Relaxed structures: Fm-3m Al(100) on Im-3m V(100)

9 cells of Al(100) on 8 of V(100), with [01-1] along [01-1]; the film is strained by −0.1% and −0.1% in the plane and +0.3% along its normal. The learned potential PET-MAD placed the film on the substrate, for up to three pairs of terminations. DFT then relaxed up to 6 Å on each side of the interface, with the rest of the substrate held and the rest of the film rigid, and the same atoms of each slab alone.

The interface (Al54V64), relaxed in r2SCAN+rVV10:
118
Lattice="5.9578 5.9578 0 -5.9578 5.9578 0 0 0 35.84" pbc="T T F"
V -1.492 4.461 6.76
V 1.486 4.461 6.76
V -4.471 7.44 6.76
V -1.492 7.44 6.76
V 1.486 7.44 6.76
V 4.465 7.44 6.76
V -1.492 10.419 6.76
V 1.486 10.419 6.76
V -0.001 2.973 8.096
V -2.98 5.952 8.096
V -0.001 5.952 8.096
V 2.978 5.952 8.096
V -2.98 8.931 8.096
V -0.001 8.931 8.096
V 2.978 8.931 8.096
V -0.001 11.91 8.096
V -1.49 4.466 9.594
V 1.489 4.466 9.594
V -4.469 7.445 9.594
V -1.49 7.445 9.594
V 1.489 7.445 9.594
V 4.467 7.445 9.594
V -1.49 10.423 9.594
V 1.489 10.423 9.594
V 0 2.977 11.12
V -2.979 5.956 11.12
V 0 5.956 11.12
V 2.979 5.956 11.12
V -2.979 8.935 11.12
V 0 8.935 11.12
V 2.979 8.935 11.12
V 0 11.914 11.12
V -1.489 4.468 12.495
V -4.466 7.446 12.547
V 1.517 4.484 12.57
V 4.469 4.468 12.613
V 1.49 7.448 12.601
V 4.454 7.421 12.57
V -1.475 7.475 12.564
V 1.463 10.412 12.564
V 0.036 2.947 14.012
V -3.005 5.988 14.013
V 0.017 5.973 14.045
V 2.968 8.924 14.045
V 3.017 3.02 14.107
V 5.921 5.924 14.107
V 2.959 5.982 14.132
V 0.025 8.916 14.122
V -1.481 4.466 15.345
V -4.46 7.446 15.505
V 1.521 4.521 15.625
V 1.499 7.444 15.611
V 4.423 7.423 15.625
V -1.43 7.473 15.606
V 1.471 10.373 15.607
V -1.483 10.427 15.668
V -0.048 3.036 16.837
V -5.939 5.949 16.846
V -2.961 8.928 16.847
V -2.905 5.893 16.866
V -2.732 3.236 16.993
V -0.247 5.72 16.994
V 0.267 8.679 17.204
V 2.726 6.219 17.309
Al -4.449 7.438 18.442
Al -1.472 10.419 18.472
Al -1.225 1.467 18.574
Al 1.522 4.214 18.575
Al -4.508 4.705 18.616
Al -1.716 7.496 18.616
Al -1.457 4.447 19.004
Al 0.601 6.544 19.241
Al 2.404 8.347 19.241
Al 2.974 5.974 20.371
Al -5.359 6.377 20.862
Al -3.386 8.351 20.861
Al -1.399 2.41 21.101
Al -3.377 4.409 21.11
Al 0.582 4.391 21.102
Al -1.417 6.369 21.111
Al -1.236 10.186 21.137
Al 0.624 8.326 21.184
Al 0.63 2.362 23.006
Al 2.611 4.371 22.964
Al 0.647 6.342 23.028
Al 4.58 6.339 22.964
Al -3.391 6.383 23.016
Al 2.608 8.304 23.028
Al -1.388 4.38 23.057
Al -1.414 8.306 23.07
Al 0.644 10.364 23.07
Al -1.373 2.379 24.998
Al -3.359 4.365 24.998
Al 0.613 4.365 24.998
Al -5.345 6.351 24.998
Al -1.373 6.351 24.998
Al 2.599 6.351 24.998
Al -3.358 8.337 24.998
Al 0.613 8.337 24.998
Al -1.373 10.323 24.998
Al 0.613 2.378 27.013
Al -1.373 4.364 27.013
Al 2.599 4.364 27.013
Al -3.359 6.35 27.013
Al 0.613 6.35 27.013
Al 4.585 6.35 27.013
Al -1.373 8.336 27.013
Al 2.599 8.336 27.013
Al 0.613 10.322 27.013
Al -1.372 2.377 29.044
Al -3.357 4.363 29.044
Al 0.614 4.363 29.044
Al -5.343 6.349 29.044
Al -1.372 6.349 29.044
Al 2.6 6.349 29.044
Al -3.357 8.335 29.044
Al 0.614 8.335 29.044
Al -1.372 10.321 29.044

The strained slab of Fm-3m Al(100) alone (Al54), relaxed in r2SCAN+rVV10:
54
Lattice="5.9578 5.9578 0 -5.9578 5.9578 0 0 0 24" pbc="T T F"
Al 0.621 2.377 7.122
Al -1.365 4.363 7.122
Al 2.607 4.363 7.122
Al -3.351 6.348 7.122
Al 0.621 6.348 7.122
Al 4.593 6.348 7.122
Al -1.365 8.334 7.122
Al 2.607 8.334 7.122
Al 0.621 10.32 7.122
Al -1.365 2.377 9.071
Al -3.351 4.363 9.071
Al 0.621 4.363 9.071
Al -5.337 6.349 9.071
Al -1.365 6.349 9.071
Al 2.607 6.349 9.071
Al -3.351 8.334 9.071
Al 0.621 8.334 9.071
Al -1.365 10.32 9.071
Al 0.621 2.377 10.981
Al -1.365 4.363 10.981
Al 2.607 4.363 10.981
Al -3.351 6.349 10.981
Al 0.621 6.349 10.981
Al 4.593 6.349 10.981
Al -1.365 8.335 10.981
Al 2.607 8.335 10.981
Al 0.621 10.32 10.981
Al -1.366 2.377 13.011
Al -3.351 4.363 13.011
Al 0.62 4.363 13.011
Al -5.337 6.349 13.011
Al -1.366 6.349 13.011
Al 2.606 6.349 13.011
Al -3.351 8.335 13.011
Al 0.62 8.335 13.011
Al -1.366 10.321 13.011
Al 0.62 2.376 15.027
Al -1.366 4.362 15.027
Al 2.606 4.362 15.027
Al -3.352 6.348 15.027
Al 0.62 6.348 15.027
Al 4.592 6.348 15.027
Al -1.366 8.334 15.027
Al 2.606 8.334 15.027
Al 0.62 10.32 15.027
Al -1.365 2.375 17.058
Al -3.35 4.361 17.058
Al 0.621 4.361 17.058
Al -5.336 6.347 17.058
Al -1.365 6.347 17.058
Al 2.607 6.347 17.058
Al -3.35 8.333 17.058
Al 0.621 8.333 17.058
Al -1.365 10.319 17.058
